Relaxed structures: P42/nmc ZrO2(100) on F-43m ScAuSn(110)

3 cells of ZrO2(100) on 2 of ScAuSn(110), with [011] along [001]; the film is strained by +3.6% and +1.2% in the plane and −2.0% along its normal. The learned potential PET-MAD placed the film on the substrate, for up to three pairs of terminations. DFT then relaxed up to 6 Å on each side of the interface, with the rest of the substrate held and the rest of the film rigid, and the same atoms of each slab alone.

The strained slab of P42/nmc ZrO2(100) alone (66 O and 33 Zr atoms), relaxed in r2SCAN+rVV10:
99
Lattice="0 6.4499 0 -9.1215 0 0 0 0 32" pbc="T T F"
O -8.681 0.561 7.128
O -2.6 2.711 7.128
O -5.64 4.861 7.128
O -4.223 0.405 7.163
O -7.263 2.556 7.163
O -1.182 4.705 7.163
Zr -6.52 0.394 7.436
Zr -0.439 2.543 7.436
Zr -3.48 4.693 7.436
Zr -3.444 1.515 8.657
Zr -6.484 3.666 8.656
Zr -0.403 5.815 8.657
O -1.229 1.426 8.927
O -5.753 1.47 8.934
O -8.794 3.62 8.934
O -4.27 3.576 8.927
O -7.31 5.726 8.927
O -2.713 5.77 8.934
O -3.778 1.031 10.676
O -6.819 3.181 10.675
O -0.738 5.33 10.675
Zr -6.306 0.709 10.823
O -8.331 1.063 10.85
Zr -0.225 2.859 10.823
O -2.25 3.213 10.85
Zr -3.265 5.009 10.823
O -5.291 5.363 10.85
O -5.653 1.618 12.475
O -1.103 1.605 12.475
Zr -3.195 1.872 12.476
O -8.693 3.768 12.475
O -4.143 3.755 12.475
Zr -6.236 4.022 12.476
O -7.184 5.905 12.475
O -2.612 5.918 12.475
Zr -0.155 6.172 12.476
Zr -6.263 0.755 14.239
O -8.354 1.019 14.237
O -3.799 1.004 14.238
Zr -0.182 2.905 14.239
O -6.839 3.154 14.238
O -2.273 3.169 14.237
Zr -3.222 5.055 14.239
O -5.313 5.319 14.237
O -0.758 5.304 14.238
O -5.653 1.618 16
O -1.103 1.605 15.999
Zr -3.195 1.872 16
O -8.693 3.768 16
O -4.143 3.755 15.999
Zr -6.236 4.022 16
O -7.184 5.905 15.999
O -2.612 5.918 16
Zr -0.155 6.172 16
Zr -6.263 0.755 17.764
O -8.354 1.019 17.762
O -3.799 1.004 17.762
Zr -0.182 2.905 17.764
O -6.839 3.154 17.762
O -2.273 3.169 17.762
Zr -3.222 5.055 17.764
O -5.313 5.319 17.762
O -0.758 5.304 17.762
O -5.653 1.618 19.524
O -1.103 1.605 19.524
Zr -3.195 1.872 19.525
O -8.693 3.768 19.524
O -4.143 3.755 19.524
Zr -6.236 4.022 19.525
O -7.184 5.905 19.524
O -2.612 5.918 19.524
Zr -0.155 6.172 19.525
O -8.334 1.07 21.149
O -2.253 3.22 21.149
O -5.294 5.37 21.149
Zr -6.316 0.719 21.171
Zr -0.235 2.869 21.171
Zr -3.276 5.019 21.171
O -3.761 1.027 21.328
O -6.801 3.177 21.328
O -0.72 5.327 21.328
O -5.761 1.44 23.065
O -1.247 1.405 23.097
O -8.802 3.59 23.065
O -4.288 3.555 23.097
O -7.328 5.705 23.097
O -2.721 5.74 23.065
Zr -3.445 1.512 23.356
Zr -6.485 3.661 23.356
Zr -0.404 5.811 23.356
Zr -6.533 0.395 24.575
Zr -0.452 2.545 24.575
Zr -3.492 4.695 24.575
O -4.203 0.405 24.859
O -8.675 0.573 24.888
O -7.244 2.555 24.859
O -2.594 2.723 24.888
O -1.163 4.705 24.859
O -5.635 4.873 24.888
